Relaxed structures from a DFT study of interstitial H in amorphous In-Ga-Zn oxide (In:Ga:Zn = 5:1:3)

They can include metastable forms and reference structures, such as a clean host or a free molecule. Learned potentials proposed many of the starting structures, and made any amorphous part.

A periodic cell (Ga8HIn40O96Zn24, charge +1), relaxed in HSE06:
169
Lattice="12.8931 0 0 0 12.8931 0 0 0 12.8931" pbc="T T T"
H 8.737 5.677 0.051
O 7.569 3.081 0.163
O 4.188 10.074 0.154
O 7.303 10.777 0.241
Zn 9.211 1.934 0.398
O 5.884 7.943 0.383
O 12.091 8.435 0.538
In 1.562 4.776 0.665
O 4.238 2.608 0.911
In 6.189 1.627 1.012
O 12.277 2.845 1.016
O 3.381 5.834 0.972
O 9.095 8.481 1.035
In 3.849 7.878 1.177
O 8.212 0.66 1.476
O 12.74 5.737 1.533
Zn 0.593 7.638 1.476
O 9.511 5.569 1.561
Zn 0.996 11.722 1.621
O 6.203 5.412 1.689
Zn 7.194 8.895 1.683
Zn 4.498 11.202 1.717
In 10.838 9.764 1.756
O 5.47 12.835 1.946
O 1.238 0.731 2.018
In 7.915 4.177 2.023
Zn 2.822 1.848 2.087
O 9.622 2.885 2.119
In 11.208 4.319 2.247
In 4.418 4.364 2.197
In 7.512 11.7 2.182
Ga 12.551 1.614 2.381
O 2.326 3.738 2.355
Ga 9.383 7.177 2.379
O 2.055 8.085 2.531
O 6.015 10.209 2.595
O 12.571 10.7 2.627
O 2.704 11.161 2.59
O 11.229 0.437 2.83
O 6.339 2.864 2.879
O 9.283 10.688 2.861
O 4.668 7.882 3.11
O 7.853 7.784 3.24
O 10.723 8.045 3.285
In 9.255 1.155 3.402
In 6.205 6.546 3.556
O 12.511 2.957 3.658
In 1.445 9.782 3.739
O 3.703 1.401 3.8
Zn 1.215 4.113 3.846
Zn 5.549 0.498 3.987
O 7.706 5.069 3.972
O 7.417 12.891 4.028
O 10.906 5.262 4.097
O 4.484 5.335 4.158
In 2.933 7.028 4.237
In 2.782 12.46 4.245
Zn 9.314 9.289 4.353
In 5.187 9.617 4.422
In 11.625 11.905 4.374
In 12.158 6.822 4.532
O 1.176 5.871 4.55
O 0.299 8.562 4.848
In 7.01 3.226 4.892
O 0.993 11.564 4.915
O 4.628 11.637 4.947
O 9.028 2.611 4.971
O 3.16 9.132 4.957
O 7.31 9.963 5.2
O 9.785 12.89 5.167
O 10.745 10.262 5.335
Zn 10.304 4.055 5.441
Zn 8.309 5.949 5.546
Zn 0.002 2.392 5.58
O 1.707 3.279 5.597
O 5.933 7.612 5.646
In 8.075 11.82 5.732
O 5.705 1.862 5.824
In 3.576 2.325 5.756
O 12.235 0.606 5.865
O 8.809 7.73 6.103
O 2.854 0.417 6.222
O 6.788 4.713 6.414
O 3.103 6.685 6.37
In 5 5.845 6.479
Ga 7.252 8.649 6.483
In 12.142 9.259 6.488
Zn 1.987 5.025 6.582
O 11.798 7.063 6.623
In 10.271 1.301 6.709
O 11.474 3.106 6.752
Zn 2.871 8.614 6.83
O 9.441 5.077 6.907
In 0.915 12.543 6.879
O 3.877 3.978 6.985
In 4.284 11.849 7.092
O 6.466 12.136 7.142
O 12.503 11.051 7.645
O 9.062 11.664 7.623
O 8.523 2.037 7.744
O 1.126 8.694 7.7
O 4.259 9.78 7.675
In 6.463 1.291 7.79
In 9.948 7.043 7.759
In 7.941 4.267 8.145
Zn 11.947 4.267 8.183
O 0.888 5.17 8.232
O 7.244 9.246 8.194
O 1.077 1.253 8.319
O 2.297 11.694 8.288
O 10.929 8.85 8.379
In 0.01 7.091 8.504
O 4.598 0.546 8.566
O 5.247 5.728 8.565
Ga 4.606 3.996 8.685
In 10.662 10.918 8.655
O 10.928 0.842 8.815
In 7.434 11.266 8.899
O 6.22 3.129 8.956
Zn 2.743 0.673 9.093
O 11.213 5.833 9.065
O 8.368 6.344 9.149
In 1.057 10.224 9.142
Ga 12.561 1.481 9.359
Ga 4.446 9.702 9.47
Zn 7.242 7.895 9.577
O 7.264 0.393 9.665
In 9.095 1.373 9.766
O 3.335 3.358 9.819
O 12.546 3.256 9.9
O 8.677 3.565 10.095
In 1.563 4.473 10.176
O 2.728 6.308 10.194
O 5.631 11.01 10.222
Zn 4.637 6.394 10.267
O 0.415 8.262 10.294
O 5.305 8.261 10.307
O 12.205 10.819 10.34
O 9.46 11.669 10.338
Zn 5.339 0.167 10.435
O 2.808 9.88 10.372
In 9.76 5.452 10.586
O 3.15 0.611 11.044
O 7.91 9.073 11.042
In 6.801 3.433 11.12
O 12.748 0.802 11.176
Ga 1.666 7.289 11.256
O 5.455 4.97 11.418
O 10.596 7.349 11.41
In 11.736 9.098 11.49
In 11.148 12.34 11.476
Zn 1.535 0.04 11.733
O 10.182 1.397 11.7
O 5.652 1.7 11.668
In 3.677 2.544 11.75
O 0.673 5.825 11.817
In 11.957 2.837 11.904
In 6.008 9.616 11.944
Zn 8.774 10.694 11.936
O 1.72 3.329 12.043
O 10.859 4.556 12.091
O 8.205 5.949 12.154
Zn 8.879 7.848 12.159
Ga 2.58 10.052 12.185
Zn 11.76 6.231 12.643
O 1.334 11.296 12.642
O 2.179 8.293 12.692
O 10.649 10.706 12.669
Zn 6.224 6.091 12.768

A periodic cell (Ga8HIn40O96Zn24, charge -1), relaxed in r2SCAN:
169
Lattice="12.8931 0 0 0 12.8931 0 0 0 12.8931" pbc="T T T"
O 7.551 3.067 0.063
Zn 9.211 1.954 0.329
O 5.717 7.977 0.34
O 7.305 10.76 0.251
O 11.97 8.477 0.659
O 4.151 2.565 0.821
In 6.156 1.667 0.883
In 1.416 4.689 0.897
O 12.409 3.069 1.049
O 9.042 8.611 0.968
O 3.312 5.686 1.101
In 3.75 7.716 1.218
O 8.224 0.699 1.431
In 8.143 4.615 1.413
O 1.176 0.753 1.493
O 9.928 5.836 1.491
Zn 0.458 7.48 1.521
O 6.156 5.373 1.58
Zn 7.085 8.923 1.61
Zn 0.995 11.665 1.567
Zn 4.5 11.229 1.672
In 10.816 9.891 1.757
O 5.488 12.869 1.854
Zn 2.817 1.707 2.01
O 9.585 3.041 1.96
In 4.423 4.23 2.24
In 7.487 11.724 2.162
Ga 12.588 1.647 2.251
Ga 9.416 7.377 2.332
O 2.308 3.561 2.449
O 12.816 5.684 2.354
In 11.194 4.311 2.468
O 1.986 8.009 2.522
O 2.704 11.155 2.535
O 5.965 10.221 2.594
O 12.577 10.751 2.65
O 11.259 0.481 2.704
O 6.002 2.754 2.895
O 9.321 10.793 2.912
O 4.651 7.824 3.113
O 7.78 7.773 3.092
In 9.255 1.215 3.298
O 10.7 8.136 3.372
In 6.223 6.471 3.498
O 3.616 1.284 3.744
O 12.468 2.855 3.696
O 7.83 5.072 3.674
In 1.427 9.745 3.691
Zn 5.597 0.855 3.752
Zn 1.187 4.037 3.901
O 7.36 0.063 3.955
O 4.529 5.294 4.178
O 10.715 5.241 4.333
In 2.909 7.013 4.265
In 11.635 11.924 4.334
In 2.945 12.284 4.319
Zn 9.432 9.379 4.448
In 5.211 9.525 4.444
In 12.24 6.686 4.48
In 6.98 3.354 4.702
O 8.919 2.609 4.825
O 1.275 5.737 4.757
O 0.359 8.448 4.811
O 3.119 9.122 4.943
O 1.058 11.522 4.902
O 9.788 0.017 5.022
Zn 8.876 5.961 5.044
O 7.479 9.968 5.144
O 4.721 11.486 5.052
O 10.872 10.291 5.413
Zn 12.866 2.264 5.636
O 1.669 3.107 5.599
Zn 10.241 3.785 5.582
O 5.96 7.707 5.606
In 8.026 11.895 5.636
In 3.576 2.274 5.733
O 5.707 1.903 5.758
O 12.229 0.466 5.914
O 8.917 7.717 5.928
O 2.926 0.35 6.246
O 6.739 4.729 6.268
In 5.028 5.878 6.431
O 3.157 6.726 6.398
Ga 7.373 8.631 6.414
Zn 1.991 4.998 6.521
In 12.243 9.137 6.491
O 11.842 6.99 6.611
In 10.281 0.963 6.841
O 11.423 2.889 6.831
O 9.391 5.069 6.792
Zn 2.863 8.621 6.846
O 3.832 3.997 6.915
In 0.987 12.452 6.884
In 4.354 11.822 7.146
O 6.542 12.159 7.158
O 9.225 11.887 7.509
O 4.336 9.724 7.619
In 6.482 1.341 7.727
O 8.572 2.051 7.674
In 9.937 6.995 7.667
O 12.58 10.956 7.652
O 1.144 8.579 7.791
In 7.853 4.394 8.025
O 0.828 5.077 8.041
Zn 11.881 4.211 8.145
O 7.485 9.281 8.123
O 1.084 1.143 8.345
O 2.362 11.623 8.309
O 10.95 8.764 8.367
O 4.609 0.562 8.594
Ga 4.542 4.005 8.618
O 5.194 5.74 8.557
In 10.68 10.825 8.586
In 12.862 6.985 8.655
O 6.187 3.175 8.87
In 7.579 11.327 8.899
O 10.943 0.684 8.986
O 11.064 5.749 9.007
O 8.292 6.37 9.058
Zn 2.735 0.562 9.204
In 1.051 10.175 9.207
Ga 12.593 1.412 9.413
Ga 4.464 9.722 9.419
Zn 7.238 7.939 9.532
O 7.326 0.468 9.641
In 9.093 1.571 9.728
O 3.24 3.361 9.716
O 12.476 3.201 9.815
O 8.61 3.658 10.01
In 1.492 4.51 10.023
O 5.697 11.04 10.109
Zn 4.539 6.442 10.237
O 5.317 8.259 10.217
O 2.854 9.897 10.317
O 12.124 10.83 10.31
O 9.348 11.377 10.255
Zn 5.434 0.201 10.4
H 0.222 5.853 10.358
O 2.667 6.282 10.466
O 0.402 8.347 10.453
In 9.65 5.484 10.607
In 6.749 3.539 11.049
O 3 0.728 11.133
O 7.836 8.955 11.114
O 12.717 0.86 11.276
In 11.044 12.382 11.329
O 5.219 4.889 11.402
O 10.459 7.382 11.439
Ga 1.528 7.257 11.475
O 10.115 1.416 11.636
O 5.615 1.76 11.574
In 11.662 9.125 11.561
In 3.611 2.685 11.685
In 12.092 2.938 11.894
In 5.963 9.667 11.891
O 1.556 3.52 11.991
Zn 8.79 10.504 11.971
Zn 1.478 0.222 12.101
O 10.856 4.566 12.051
Ga 2.65 10.154 12.123
O 7.999 5.788 12.197
Zn 8.669 7.619 12.253
O 1.277 11.261 12.586
Zn 6.055 6.121 12.659
O 0.53 6.307 12.733
O 2.395 8.401 12.658
O 10.634 10.8 12.666
Zn 11.393 6.296 12.847
O 4.281 10.531 12.803

A periodic cell (Ga8HIn40O96Zn24, charge -1), relaxed in HSE06:
169
Lattice="12.8931 0 0 0 12.8931 0 0 0 12.8931" pbc="T T T"
O 7.526 3.067 0.06
Zn 9.194 1.948 0.324
O 5.713 7.986 0.349
O 7.302 10.745 0.273
O 12 8.53 0.671
O 4.139 2.571 0.808
In 6.142 1.684 0.887
In 1.43 4.714 0.904
O 12.387 3.056 1.046
O 9.073 8.625 0.968
O 3.317 5.694 1.107
In 3.751 7.713 1.218
In 8.159 4.619 1.397
O 8.215 0.712 1.457
O 1.168 0.76 1.516
O 9.943 5.836 1.497
Zn 0.449 7.482 1.529
O 6.17 5.359 1.572
Zn 7.094 8.944 1.61
Zn 1.017 11.669 1.597
Zn 4.511 11.233 1.673
In 10.826 9.916 1.751
O 5.494 12.884 1.845
O 9.583 3.056 1.944
Zn 2.814 1.718 2.034
Ga 12.573 1.647 2.249
In 4.426 4.24 2.226
In 7.488 11.735 2.169
O 12.817 5.668 2.331
Ga 9.429 7.386 2.319
O 2.32 3.579 2.443
In 11.193 4.309 2.476
O 1.985 8.012 2.526
O 5.97 10.235 2.618
O 2.716 11.148 2.561
O 11.246 0.494 2.732
O 12.575 10.77 2.672
O 5.974 2.764 2.9
O 9.33 10.808 2.89
O 4.65 7.823 3.104
O 7.779 7.758 3.056
In 9.245 1.219 3.304
O 10.694 8.131 3.379
In 6.224 6.474 3.464
Zn 5.602 0.87 3.746
O 12.47 2.857 3.687
O 7.815 5.082 3.676
In 1.42 9.739 3.707
O 3.608 1.258 3.76
Zn 1.19 4.031 3.898
O 7.357 0.054 3.961
O 4.537 5.312 4.156
O 10.727 5.229 4.342
In 2.909 7.01 4.254
In 11.625 11.935 4.341
In 2.957 12.263 4.343
Zn 9.45 9.4 4.434
In 5.196 9.508 4.438
In 12.237 6.677 4.498
In 6.962 3.37 4.695
O 1.274 5.74 4.742
O 8.889 2.628 4.787
O 0.336 8.447 4.806
O 3.109 9.098 4.938
O 1.081 11.51 4.917
O 9.781 0.038 5.041
Zn 8.879 5.959 5.039
O 7.534 9.976 5.146
O 4.708 11.443 5.082
O 10.891 10.3 5.405
Zn 12.853 2.26 5.626
O 1.67 3.094 5.589
Zn 10.209 3.769 5.599
O 5.96 7.734 5.603
In 8.033 11.903 5.64
In 3.567 2.252 5.743
O 5.699 1.914 5.759
O 12.236 0.451 5.917
O 8.911 7.697 5.949
O 2.932 0.336 6.263
O 6.718 4.723 6.269
In 5.028 5.883 6.41
O 3.165 6.716 6.376
Ga 7.386 8.641 6.404
Zn 1.993 4.99 6.51
In 12.235 9.13 6.489
O 11.843 6.986 6.613
O 11.417 2.881 6.828
O 9.362 5.059 6.798
Zn 2.863 8.608 6.847
In 10.296 0.939 6.866
O 3.824 3.979 6.91
In 0.982 12.428 6.887
In 4.361 11.81 7.154
O 6.553 12.168 7.153
O 9.243 11.866 7.512
O 4.317 9.729 7.642
In 6.487 1.342 7.713
O 8.576 2.027 7.666
In 9.941 6.974 7.66
O 12.571 10.935 7.659
O 1.134 8.566 7.796
In 7.819 4.429 8.034
O 0.839 5.086 8.042
O 7.478 9.294 8.114
Zn 11.906 4.199 8.151
O 10.943 8.746 8.346
O 2.346 11.597 8.3
O 1.065 1.096 8.359
O 5.191 5.736 8.527
O 4.613 0.539 8.593
Ga 4.543 4.004 8.603
In 10.675 10.787 8.59
In 12.855 6.982 8.653
O 6.182 3.168 8.855
In 7.587 11.332 8.883
O 10.931 0.706 8.993
O 11.062 5.74 9.001
O 8.298 6.377 9.064
Zn 2.73 0.513 9.198
In 1.044 10.159 9.204
Ga 12.587 1.406 9.425
Ga 4.462 9.73 9.437
Zn 7.25 7.966 9.53
O 7.334 0.468 9.623
In 9.078 1.594 9.716
O 3.26 3.403 9.749
O 12.518 3.195 9.815
O 8.575 3.671 10.003
In 1.511 4.54 10.021
O 5.715 11.032 10.114
Zn 4.546 6.446 10.213
O 5.315 8.27 10.222
O 9.337 11.338 10.239
O 2.848 9.921 10.324
O 12.114 10.827 10.312
Zn 5.47 0.197 10.384
H 0.219 5.86 10.351
O 2.67 6.302 10.465
O 0.403 8.353 10.458
In 9.65 5.481 10.602
In 6.724 3.527 11.046
O 2.929 0.73 11.128
O 7.83 8.941 11.137
O 12.668 0.869 11.29
In 11.001 12.379 11.302
O 5.287 4.951 11.374
O 10.495 7.383 11.442
Ga 1.539 7.275 11.476
O 10.039 1.367 11.614
O 5.589 1.761 11.568
In 11.682 9.134 11.582
In 3.574 2.638 11.684
In 12.155 2.969 11.892
In 5.965 9.662 11.898
O 1.545 3.548 11.999
O 10.869 4.549 12.011
Zn 8.786 10.493 11.981
Zn 1.421 0.202 12.104
Ga 2.661 10.161 12.131
O 8.051 5.796 12.225
Zn 8.714 7.627 12.259
O 1.29 11.254 12.616
Zn 6.107 6.143 12.661
O 0.542 6.321 12.731
O 2.421 8.406 12.656
O 10.632 10.81 12.654
Zn 11.409 6.263 12.825
O 4.294 10.543 12.797

A periodic cell (Ga8HIn40O96Zn24, charge +1), relaxed in r2SCAN:
169
Lattice="12.8931 0 0 0 12.8931 0 0 0 12.8931" pbc="T T T"
O 7.666 3.058 0.127
O 4.154 10.029 0.162
O 7.296 10.722 0.239
Zn 9.253 1.856 0.388
O 5.851 7.903 0.36
O 12.054 8.363 0.482
In 1.511 4.76 0.697
In 6.208 1.618 0.945
O 4.234 2.6 0.894
O 3.351 5.811 0.977
O 9.054 8.426 0.975
O 12.372 2.882 1.072
In 3.833 7.863 1.179
O 8.229 0.628 1.454
O 9.654 5.554 1.503
Zn 0.588 7.68 1.471
O 6.193 5.422 1.638
O 12.714 5.756 1.616
Zn 0.993 11.723 1.593
Zn 7.174 8.871 1.659
In 10.832 9.733 1.722
Zn 4.498 11.187 1.698
In 7.953 4.23 1.899
O 5.473 12.82 1.9
Zn 2.848 1.828 2.042
O 9.666 2.881 2.073
O 1.277 0.7 2.153
In 4.433 4.333 2.2
In 7.51 11.669 2.164
Ga 9.399 7.155 2.333
Ga 12.582 1.608 2.436
O 2.311 3.703 2.365
In 11.245 4.303 2.394
O 2.051 8.064 2.535
O 6.001 10.181 2.582
O 12.583 10.666 2.585
O 2.706 11.15 2.558
O 11.249 0.417 2.778
O 6.349 2.88 2.803
O 9.291 10.649 2.854
O 4.663 7.859 3.119
O 7.874 7.765 3.216
O 10.746 8.024 3.243
In 9.259 1.15 3.368
In 6.217 6.53 3.549
O 12.488 2.949 3.73
In 1.466 9.782 3.728
O 3.741 1.427 3.771
Zn 5.539 0.489 3.946
Zn 1.244 4.069 3.88
O 7.759 5.064 3.882
O 7.396 12.889 3.996
O 4.5 5.302 4.168
O 10.838 5.271 4.206
In 2.932 7.01 4.249
In 2.756 12.495 4.197
In 11.627 11.867 4.338
Zn 9.319 9.249 4.355
In 5.185 9.614 4.434
In 12.17 6.812 4.52
O 1.18 5.828 4.586
In 7.012 3.238 4.819
O 0.338 8.538 4.842
O 9.023 2.584 4.944
O 0.983 11.553 4.904
O 4.618 11.654 4.923
O 3.158 9.128 4.966
O 9.79 12.845 5.083
O 7.314 9.954 5.182
O 10.752 10.226 5.337
Zn 8.474 5.933 5.409
Zn 10.33 3.941 5.489
O 1.705 3.251 5.626
O 5.928 7.639 5.648
In 3.613 2.337 5.738
Zn 0.018 2.361 5.683
In 8.05 11.822 5.702
O 5.733 1.866 5.802
O 12.218 0.573 5.873
O 8.848 7.745 6.005
O 2.847 0.43 6.193
O 6.817 4.751 6.334
O 3.1 6.685 6.394
In 5.023 5.859 6.489
Ga 7.281 8.638 6.475
In 12.186 9.255 6.484
Zn 1.987 5.018 6.587
O 11.82 7.069 6.626
In 10.251 1.145 6.744
O 11.454 3.01 6.835
Zn 2.88 8.617 6.838
O 9.494 5.074 6.866
In 0.938 12.546 6.882
O 3.894 3.999 6.966
In 4.281 11.875 7.089
O 6.472 12.125 7.154
O 12.521 11.052 7.635
O 9.117 11.843 7.577
O 8.545 2.044 7.719
In 9.947 7.068 7.712
O 1.145 8.696 7.718
O 4.262 9.791 7.66
In 6.484 1.308 7.779
In 7.946 4.281 8.065
Zn 11.855 4.266 8.195
O 0.838 5.122 8.204
O 7.351 9.261 8.187
O 1.069 1.321 8.288
O 2.307 11.751 8.335
O 10.925 8.849 8.407
O 4.603 0.603 8.539
In 0.024 7.07 8.503
O 5.217 5.736 8.603
In 10.653 10.929 8.613
Ga 4.601 3.987 8.682
O 10.934 0.747 8.888
O 6.246 3.172 8.947
In 7.488 11.292 8.925
O 8.317 6.371 8.975
Zn 2.767 0.844 9.082
O 11.187 5.838 9.091
In 1.054 10.245 9.158
Ga 12.556 1.47 9.357
Ga 4.428 9.726 9.461
Zn 7.202 7.868 9.563
O 7.278 0.416 9.67
O 3.258 3.285 9.708
In 9.093 1.439 9.77
O 12.472 3.247 9.941
O 8.739 3.584 10.034
In 1.509 4.433 10.145
O 2.627 6.282 10.221
O 5.623 11.022 10.215
Zn 4.541 6.39 10.28
O 0.346 8.234 10.304
O 5.257 8.239 10.268
O 12.17 10.794 10.321
O 9.392 11.514 10.315
Zn 5.338 0.23 10.44
O 2.79 9.865 10.377
In 9.63 5.519 10.521
O 3.243 0.705 11.029
In 6.881 3.628 11.14
O 7.869 8.942 11.087
O 12.812 0.754 11.164
Ga 1.549 7.241 11.305
In 11.584 9.032 11.404
In 11.127 12.303 11.431
O 5.14 4.787 11.462
O 10.451 7.263 11.483
O 5.731 1.781 11.64
Zn 1.656 0.035 11.665
O 10.242 1.375 11.702
In 3.784 2.723 11.711
O 7.863 5.773 11.788
O 0.535 5.785 11.864
In 5.976 9.592 11.923
Zn 8.771 10.518 11.938
In 12.132 2.737 11.96
O 1.681 3.314 12.026
O 10.791 4.486 12.109
Zn 8.616 7.535 12.241
Ga 2.542 10.023 12.19
O 10.634 10.66 12.647
O 1.342 11.33 12.617
Zn 6.095 6.043 12.69
O 2.109 8.272 12.709
H 10.102 4.443 12.796
Zn 11.676 6.322 12.778

A periodic cell (Ga8HIn40O96Zn24, charge +1), relaxed in HSE06:
169
Lattice="12.8931 0 0 0 12.8931 0 0 0 12.8931" pbc="T T T"
O 7.659 3.059 0.134
O 4.151 10.011 0.173
O 7.29 10.685 0.272
Zn 9.242 1.841 0.4
O 5.836 7.879 0.391
O 12.054 8.386 0.494
In 1.461 4.749 0.661
In 6.226 1.611 0.866
O 4.277 2.617 0.913
O 12.297 2.925 1
O 3.273 5.851 0.965
O 9.068 8.414 0.996
In 3.811 7.885 1.178
O 8.239 0.596 1.445
O 9.609 5.524 1.542
Zn 0.602 7.672 1.454
O 6.167 5.302 1.646
O 12.695 5.761 1.572
Zn 1.002 11.721 1.621
Zn 7.17 8.873 1.68
In 10.834 9.734 1.737
Zn 4.506 11.185 1.71
O 1.219 0.767 1.763
O 5.489 12.835 1.829
Zn 2.838 1.799 2.03
In 7.951 4.163 1.951
O 9.666 2.856 2.088
In 4.315 4.391 2.133
In 7.499 11.662 2.182
Ga 12.574 1.617 2.322
O 2.273 3.682 2.314
Ga 9.377 7.143 2.35
In 11.236 4.303 2.374
O 2.048 8.112 2.525
O 5.989 10.186 2.62
O 12.581 10.679 2.612
O 2.723 11.197 2.595
O 11.266 0.435 2.794
O 9.282 10.641 2.833
O 6.461 2.687 2.901
O 4.654 7.832 3.109
O 7.814 7.697 3.185
O 10.709 8.021 3.268
In 9.254 1.136 3.372
In 6.176 6.471 3.5
Zn 5.676 0.87 3.698
O 12.532 2.921 3.652
In 1.463 9.8 3.745
O 3.725 1.387 3.766
Zn 1.251 4.077 3.86
O 7.728 5.034 3.9
O 7.385 -0.001 3.988
O 4.458 5.288 4.108
O 10.897 5.251 4.183
In 2.908 7.012 4.232
In 2.942 12.394 4.311
Zn 9.352 9.31 4.378
In 11.651 11.903 4.353
O 1.17 5.846 4.523
In 12.168 6.822 4.52
In 5.194 9.54 4.456
O 0.315 8.552 4.83
In 7.069 3.247 4.898
O 1.052 11.591 4.903
O 9.059 2.579 4.955
O 3.133 9.071 4.955
O 4.627 11.467 5.094
O 9.776 12.853 5.098
O 7.396 9.962 5.185
O 10.81 10.259 5.331
Zn 8.39 5.962 5.434
Zn 10.334 3.976 5.488
Zn 0.003 2.358 5.608
O 1.714 3.245 5.603
In 3.616 2.324 5.743
O 5.928 7.671 5.663
In 8.009 11.861 5.713
O 5.741 1.92 5.836
O 12.231 0.567 5.878
O 8.843 7.745 6.02
O 2.905 0.43 6.24
O 6.802 4.798 6.354
O 3.095 6.661 6.373
In 5.013 5.892 6.506
Ga 7.3 8.667 6.484
In 12.198 9.254 6.486
Zn 2.01 4.985 6.606
O 11.834 7.054 6.62
In 10.255 1.18 6.724
O 11.472 3.024 6.806
O 9.46 5.077 6.85
Zn 2.878 8.603 6.839
In 0.962 12.546 6.877
O 3.899 3.998 6.954
In 4.305 11.828 7.167
O 6.486 12.146 7.192
O 12.537 11.054 7.64
O 9.116 11.812 7.577
O 8.529 2.053 7.704
In 9.96 7.053 7.686
O 1.137 8.686 7.724
O 4.251 9.748 7.716
In 6.467 1.31 7.805
In 7.936 4.3 8.074
Zn 11.891 4.253 8.196
O 0.851 5.128 8.225
O 7.339 9.279 8.197
O 1.075 1.268 8.325
O 10.924 8.847 8.345
O 2.313 11.722 8.329
In 0.015 7.067 8.502
O 4.613 0.566 8.597
O 5.205 5.738 8.599
In 10.656 10.908 8.589
Ga 4.603 3.988 8.669
O 10.918 0.792 8.873
O 6.25 3.184 8.938
In 7.51 11.3 8.935
O 8.327 6.385 8.964
Zn 2.757 0.746 9.146
O 11.179 5.831 9.069
In 1.055 10.237 9.155
Ga 12.558 1.453 9.37
Ga 4.432 9.7 9.505
Zn 7.215 7.89 9.571
O 7.304 0.418 9.68
In 9.086 1.471 9.738
O 3.281 3.315 9.721
O 12.48 3.235 9.946
O 8.725 3.604 10.026
In 1.53 4.436 10.159
O 2.632 6.285 10.227
O 5.637 11.002 10.245
Zn 4.544 6.374 10.292
O 0.335 8.229 10.297
O 5.265 8.225 10.309
O 12.162 10.783 10.31
O 9.4 11.471 10.308
O 2.781 9.857 10.384
Zn 5.359 0.211 10.458
In 9.624 5.554 10.499
O 3.193 0.719 11.093
In 6.889 3.649 11.144
O 7.865 8.934 11.113
O 12.758 0.763 11.187
Ga 1.553 7.251 11.291
In 11.611 9.054 11.432
In 11.103 12.29 11.406
O 5.171 4.798 11.477
O 10.469 7.292 11.461
O 5.733 1.792 11.621
O 10.195 1.37 11.679
In 3.787 2.72 11.713
Zn 1.603 0.135 11.847
O 0.532 5.792 11.832
O 7.882 5.787 11.78
In 11.986 2.738 11.915
O 1.74 3.347 12.017
In 5.98 9.564 11.95
Zn 8.77 10.505 11.962
O 10.727 4.526 12.097
Ga 2.539 10.035 12.192
Zn 8.648 7.543 12.253
O 1.349 11.322 12.636
Zn 6.141 6.032 12.722
Zn 11.693 6.339 12.736
O 2.1 8.279 12.696
O 10.639 10.672 12.652
H 10.054 4.542 12.798
